Relaxed structures: P-6m2 WC(10-10) on P63/mmc Ti2AlN(10-10)

5 cells of WC(10-10) on 1 of Ti2AlN(10-10), with [1-210] along [1-210]; the film is strained by +2.4% and −4.0% in the plane and +0.4% along its normal. The learned potential PET-MAD placed the film on the substrate, for up to three pairs of terminations. DFT then relaxed up to 6 Å on each side of the interface, with the rest of the substrate held and the rest of the film rigid, and the same atoms of each slab alone.

The interface (10 Al, 25 C, 10 N, 20 Ti and 25 W atoms), relaxed in r2SCAN+rVV10:
90
Lattice="2.9751 0 0 0 13.6051 0 0 0 38.4" pbc="T T F"
Al 0.002 10.201 6.519
Ti 1.49 7.944 7.251
Ti 1.492 12.457 7.254
N 0.001 0.047 7.877
N 0.003 6.752 7.878
Ti 1.489 1.142 8.792
Ti 1.491 5.659 8.792
Al 1.489 10.204 8.899
Al 0.003 3.402 9.677
Ti 0.001 7.959 9.679
Ti 0 12.447 9.68
N 1.488 0.016 10.52
N 1.488 6.785 10.52
Ti 0.001 1.163 11.386
Ti 0.001 5.64 11.385
Al 0 10.204 11.386
Al 1.488 3.401 12.228
Ti 1.488 7.973 12.228
Ti 1.488 12.435 12.228
N 0 0 13.087
N 0 6.803 13.087
Al 1.499 10.204 13.927
Ti 1.491 1.162 13.98
Ti 1.491 5.641 13.98
Al 0 3.401 14.665
Ti 0.009 7.969 14.779
Ti 0.009 12.438 14.779
N 1.499 6.831 15.689
N 1.499 13.577 15.689
Al 0.025 10.204 16.401
Ti 0.01 1.098 16.585
Ti 0.01 5.704 16.585
Al 1.485 3.401 16.942
Ti 1.511 8.043 17.332
Ti 1.511 12.365 17.331
N 0.031 7.032 18.258
N 0.031 13.373 18.258
Ti 1.533 0.6 19.394
Ti 1.533 6.2 19.393
Al 1.687 3.4 19.497
C 1.604 2.024 21.003
C 1.604 4.775 21.003
C 1.584 7.458 21.051
C 1.584 12.947 21.052
C 1.592 10.202 21.277
W 0.117 3.4 21.848
W 0.104 8.849 21.832
W 0.104 11.555 21.832
W 0.101 0.66 21.855
W 0.101 6.14 21.854
C 0.109 2.045 23.532
C 0.109 4.754 23.532
C 0.105 7.483 23.535
C 0.107 10.202 23.545
C 0.105 12.921 23.535
W 1.594 0.678 24.374
W 1.598 3.4 24.367
W 1.594 6.121 24.374
W 1.594 8.841 24.368
W 1.594 11.563 24.369
C 1.596 2.038 26.055
C 1.596 4.759 26.055
C 1.596 7.481 26.055
C 1.596 10.201 26.055
C 1.596 12.922 26.055
W 0.106 0.68 26.892
W 0.106 3.401 26.892
W 0.106 6.122 26.892
W 0.106 8.843 26.892
W 0.106 11.564 26.892
C 0.104 2.039 28.582
C 0.104 4.761 28.582
C 0.104 7.481 28.582
C 0.104 10.203 28.582
C 0.104 12.924 28.582
W 1.591 0.682 29.433
W 1.591 3.403 29.433
W 1.591 6.124 29.433
W 1.591 8.845 29.433
W 1.591 11.566 29.433
C 1.584 2.039 31.145
C 1.584 4.76 31.145
C 1.584 7.481 31.145
C 1.584 10.202 31.145
C 1.584 12.923 31.145
W 0.097 0.68 31.879
W 0.097 3.401 31.879
W 0.097 6.122 31.879
W 0.097 8.843 31.879
W 0.097 11.564 31.879

The slab of P63/mmc Ti2AlN(10-10) alone (10 Al, 10 N and 20 Ti atoms), relaxed in r2SCAN+rVV10:
40
Lattice="2.9751 0 0 0 13.6051 0 0 0 26.88" pbc="T T F"
Al 0.002 10.201 6.867
Ti 1.49 7.944 7.598
Ti 1.492 12.457 7.602
N 0.001 0.047 8.225
N 0.003 6.752 8.226
Ti 1.489 1.142 9.139
Ti 1.491 5.659 9.14
Al 1.489 10.204 9.247
Al 0.003 3.402 10.025
Ti 0.001 7.959 10.026
Ti 0 12.447 10.027
N 1.488 0.016 10.868
N 1.488 6.785 10.868
Ti 0.001 1.163 11.734
Ti 0.001 5.64 11.733
Al 0 10.204 11.734
Al 1.488 3.401 12.576
Ti 1.488 7.973 12.576
Ti 1.488 12.435 12.576
N 0 0 13.435
N 0 6.803 13.435
Ti 1.488 1.159 14.309
Ti 1.488 5.644 14.308
Al 1.488 10.204 14.301
Al 0 3.401 15.143
Ti 0 7.971 15.145
Ti 0 12.437 15.145
N 1.488 6.819 16.011
N 1.488 13.589 16.011
Al 0 10.204 16.843
Ti 0 1.172 16.859
Ti 0 5.631 16.859
Al 1.488 3.401 17.649
Ti 1.488 7.922 17.734
Ti 1.488 12.485 17.734
N 0 6.86 18.667
N 0 13.548 18.667
Ti 1.488 1.167 19.303
Ti 1.488 5.636 19.303
Al 0 3.401 20.104

The strained slab of P-6m2 WC(10-10) alone (25 C and 25 W atoms), relaxed in r2SCAN+rVV10:
50
Lattice="2.9751 0 0 0 13.6051 0 0 0 24" pbc="T T F"
C 1.678 2.037 6.638
C 1.678 4.758 6.637
C 1.678 7.479 6.638
C 1.678 10.2 6.637
C 1.678 12.921 6.638
W 0.191 0.677 7.261
W 0.191 3.398 7.261
W 0.191 6.119 7.261
W 0.191 8.84 7.261
W 0.191 11.561 7.261
C 0.191 2.037 8.981
C 0.191 4.758 8.981
C 0.191 7.479 8.981
C 0.191 10.2 8.981
C 0.191 12.921 8.981
W 1.679 0.677 9.809
W 1.679 3.398 9.809
W 1.679 6.119 9.809
W 1.679 8.84 9.809
W 1.679 11.561 9.809
C 1.68 2.036 11.494
C 1.68 4.757 11.494
C 1.68 7.478 11.494
C 1.68 10.2 11.494
C 1.68 12.921 11.494
W 0.19 0.678 12.331
W 0.19 3.399 12.331
W 0.19 6.12 12.331
W 0.19 8.841 12.331
W 0.19 11.562 12.331
C 0.188 2.038 14.021
C 0.188 4.758 14.021
C 0.188 7.48 14.021
C 0.188 10.201 14.021
C 0.188 12.922 14.021
W 1.675 0.68 14.871
W 1.675 3.401 14.871
W 1.675 6.122 14.871
W 1.675 8.843 14.871
W 1.675 11.564 14.871
C 1.668 2.037 16.584
C 1.668 4.758 16.584
C 1.668 7.479 16.584
C 1.668 10.2 16.584
C 1.668 12.921 16.584
W 0.18 0.678 17.318
W 0.18 3.399 17.318
W 0.18 6.12 17.318
W 0.18 8.841 17.318
W 0.18 11.562 17.318
